Relaxed structures: AgNbO3/CaZr0.5Ge0.5O3 on KSbO3(001)

Each layer is strained to the substrate's lattice, and an alloy is one ordered cell. In a superlattice, the layers' middles were held while the interfaces relaxed.

Bulk CaZr0.5Ge0.5O3, strained in its (001) plane, started from a⁻a⁻c⁺ tilts (CaZr0.5Ge0.5O3), relaxed in r2SCAN:
{"group": "P2_1/c", "cell": {"a": 5.606, "b": 5.606, "c": 9.464, "beta": 126.26}, "sites": [["Ca", "4e", 0.2602, 0.0398, 0.752], ["Ge", "2d", 0.5, 0, 0.5], ["O", "4e", 0.1794, 0.0229, 0.2634], ["O", "4e", 0.2679, 0.7036, 0.043], ["O", "4e", 0.3434, 0.2224, 0.0441], ["Zr", "2a", 0, 0, 0]]}

Bulk CaZr0.5Ge0.5O3, strained in its (001) plane, started from a⁻a⁻c⁻ tilts (CaZr0.5Ge0.5O3), relaxed in r2SCAN:
{"group": "P-1", "cell": {"a": 5.489, "b": 5.489, "c": 5.522, "alpha": 92.11, "beta": 118.79, "gamma": 118.59}, "sites": [["Ca", "2i", 0.4862, 0.2482, 0.7342], ["Ge", "1g", 0, 0.5, 0.5], ["O", "2i", 0.0035, 0.7889, 0.3105], ["O", "2i", 0.0893, 0.7365, 0.826], ["O", "2i", 0.4784, 0.6928, 0.6898], ["Zr", "1a", 0, 0, 0]]}

A superlattice of the two layers (11 Ag, 13 Ca, 7 Ge, 11 Nb, 72 O and 6 Zr atoms), relaxed in r2SCAN:
120
Lattice="5.606 0 0 0 5.606 0 -0.0289 0.3463 46.2841" pbc="T T T"
Nb 5.551 0.097 0.062
Ge 2.848 2.951 0.052
O 3.992 1.185 0.215
O 4.395 3.956 0.217
Ag 2.799 0.066 1.935
Ag 0.081 2.831 1.889
O 2.478 2.787 1.858
O 0.337 0.03 1.966
O 4.012 4.455 3.649
O 4.396 1.648 3.653
Nb 2.996 2.884 3.809
Nb 0.19 5.635 3.954
O 1.586 1.276 4.136
O 1.214 4.064 4.116
O 3.134 2.899 5.835
Ag 2.839 0.105 5.879
O 5.245 0.1 5.856
Ag 0.015 2.863 5.856
O 1.281 1.645 7.559
O 1.522 4.448 7.559
Nb 0 0.126 7.811
Nb 2.803 2.929 7.811
O 4.084 1.41 8.063
O 4.325 4.213 8.063
O 0.364 0.157 9.764
Ag 2.81 0.157 9.764
O 2.439 2.96 9.764
Ag 5.599 2.96 9.764
O 4.325 1.708 11.464
O 4.084 4.511 11.464
Nb 0 0.189 11.716
Nb 2.803 2.992 11.716
O 1.522 1.473 11.968
O 1.281 4.276 11.968
Ag 2.796 0.22 13.669
O 5.242 0.22 13.669
Ag 0.007 3.023 13.669
O 3.167 3.023 13.669
O 1.244 1.836 15.364
O 1.555 4.619 15.375
Nb 0.181 0.292 15.573
Nb 2.99 3.05 15.668
O 4.048 1.501 15.871
O 4.361 4.32 15.88
Ag 2.823 0.264 17.547
O 0.356 0.337 17.563
Ag 0.099 3.118 17.572
O 2.445 3.113 17.589
O 4.423 4.302 19.2
O 3.994 1.486 19.325
Nb -0.009 0.491 19.501
Nb 2.871 3.313 19.553
O 1.686 4.753 19.83
O 1.26 1.846 19.854
O 5.152 5.745 21.359
Ca 2.814 0.632 21.537
O 3.217 3.053 21.468
Ag 0.041 3.222 21.594
O 1.364 1.927 23.067
O 1.777 4.726 23.097
Zr 0.049 0.268 23.378
Ge 2.824 3.145 23.388
O 3.979 1.598 23.654
O 4.332 4.294 23.765
O 2.336 3.229 25.194
Ca 5.558 2.882 25.305
Ca 2.864 5.735 25.252
O 0.463 0.446 25.387
O 4.068 1.474 26.865
O 4.483 4.376 26.87
Ge -0.003 0.328 27.202
Zr 2.801 3.14 27.199
O 1.123 1.883 27.534
O 1.537 4.795 27.529
O 5.128 5.816 29.009
Ca 2.748 0.562 29.123
Ca 0.039 3.364 29.09
O 3.265 3.013 29.213
O 1.25 2.008 30.692
O 1.667 4.706 30.683
Zr -0.011 0.346 31.02
Ge 2.792 3.149 31.02
O 4.334 4.291 31.348
O 3.917 1.593 31.357
O 2.319 3.278 32.826
Ca 5.547 2.926 32.943
Ca 2.836 5.729 32.913
O 0.457 0.475 33.031
O 4.049 1.488 34.508
O 4.465 4.396 34.499
Ge -0.016 0.346 34.836
Zr 2.787 3.149 34.836
O 1.11 1.903 35.173
O 1.526 4.811 35.164
O 5.117 5.824 36.642
Ca 0.028 3.372 36.729
Ca 2.739 0.569 36.759
O 3.256 3.021 36.846
O 1.242 2.006 38.341
O 1.656 4.703 38.335
Zr -0.023 0.348 38.667
Ge 2.782 3.149 38.666
O 3.905 1.595 39.007
O 4.319 4.292 39.001
O 2.315 3.271 40.491
Ca 5.527 2.931 40.617
Ca 2.822 5.731 40.578
O 0.426 0.472 40.69
O 4.028 1.48 42.208
O 4.447 4.398 42.201
Ge 5.579 0.349 42.514
Zr 2.758 3.146 42.509
O 1.077 1.906 42.839
O 1.512 4.818 42.826
O 5.138 5.813 44.361
Ca 2.708 0.56 44.472
O 3.175 3.01 44.538
Ca 0.005 3.403 44.457
O 1.178 1.833 45.955
O 1.564 4.629 45.961
